Relaxed crystal structures

SnGe2O6 (Pbcn), relaxed in r2SCAN:
{"group": "Pbcn", "cell": {"a": 13.416, "b": 5.449, "c": 4.913}, "sites": [["Sn", "4c", 0, 0.1814, 0.25], ["Ge", "8d", 0.1716, 0.3448, 0.7737], ["O", "8d", 0.0963, 0.406, 0.4557], ["O", "8d", 0.0828, 0.1168, 0.9125], ["O", "8d", 0.2556, 0.1203, 0.6048]]}
